Relaxed structures from a DFT study of anatase TiO2 with 1 Ba for Ti and 2 Ta for Ti in 8 formula units; lowest arrangement found, stress-free

They can include metastable forms, forms that only their symmetry keeps from distorting, and reference structures, such as a clean host or a free molecule. Many lattices were held, and may come from another functional. Learned potentials proposed many of the starting structures, and made any amorphous part.

A crystal, started in the anatase structure (BaTa2Ti5O16), relaxed in PBEsol with the lattice free:
{"group": "P2", "cell": {"a": 5.411, "b": 5.417, "c": 10.9, "beta": 90.23}, "sites": [["Ba", "1a", 0, 0.7595, 0], ["O", "2e", 0.0027, 0.2405, 0.3178], ["O", "2e", 0.0028, 0.7449, 0.2392], ["O", "2e", 0.2431, 0.4997, 0.5353], ["O", "2e", 0.2475, 0.9881, 0.4667], ["O", "2e", 0.3024, 0.4434, 0.9008], ["O", "2e", 0.3105, 0.0572, 0.0963], ["O", "2e", 0.4973, 0.2419, 0.7087], ["O", "2e", 0.4992, 0.7437, 0.3175], ["Ta", "2e", 0.2359, 0.5052, 0.7209], ["Ti", "1b", 0, 0.2199, 0.5], ["Ti", "1c", 0.5, 0.249, 0], ["Ti", "1d", 0.5, 0.738, 0.5], ["Ti", "2e", 0.2765, 0.0179, 0.2796]]}

A crystal, started in the anatase structure (BaTa2Ti5O16), relaxed in r2SCAN+rVV10 with the lattice free:
{"group": "P2", "cell": {"a": 5.41, "b": 5.416, "c": 10.913, "beta": 90.1}, "sites": [["Ba", "1a", 0, 0.7635, 0], ["O", "2e", 0.0045, 0.7444, 0.2405], ["O", "2e", 0.0046, 0.2406, 0.3178], ["O", "2e", 0.2425, 0.4991, 0.5352], ["O", "2e", 0.2477, 0.9873, 0.467], ["O", "2e", 0.3018, 0.4442, 0.9005], ["O", "2e", 0.3122, 0.0596, 0.0972], ["O", "2e", 0.4941, 0.2404, 0.7073], ["O", "2e", 0.4998, 0.7423, 0.6825], ["Ta", "2e", 0.2344, 0.5046, 0.7207], ["Ti", "1b", 0, 0.2192, 0.5], ["Ti", "1c", 0.5, 0.2515, 0], ["Ti", "1d", 0.5, 0.7366, 0.5], ["Ti", "2e", 0.2786, 0.0178, 0.2802]]}

A crystal, started in the anatase structure (BaTa2Ti5O16), relaxed in LDA with the lattice free:
{"group": "P2", "cell": {"a": 5.355, "b": 5.363, "c": 10.846, "beta": 90.42}, "sites": [["Ba", "1b", 0, 0.2297, 0.5], ["O", "2e", 0.0083, 0.2534, 0.2616], ["O", "2e", 0.0108, 0.7575, 0.1819], ["O", "2e", 0.2421, 0.5016, 0.9644], ["O", "2e", 0.2485, 0.0124, 0.0335], ["O", "2e", 0.2993, 0.5522, 0.5981], ["O", "2e", 0.3122, 0.9387, 0.4024], ["O", "2e", 0.486, 0.7669, 0.7901], ["O", "2e", 0.4988, 0.2616, 0.1821], ["Ta", "2e", 0.2339, 0.498, 0.7784], ["Ti", "1a", 0, 0.7754, 0], ["Ti", "1c", 0.5, 0.2596, 0], ["Ti", "1d", 0.5, 0.7446, 0.5], ["Ti", "2e", 0.2773, 0.9873, 0.2205]]}
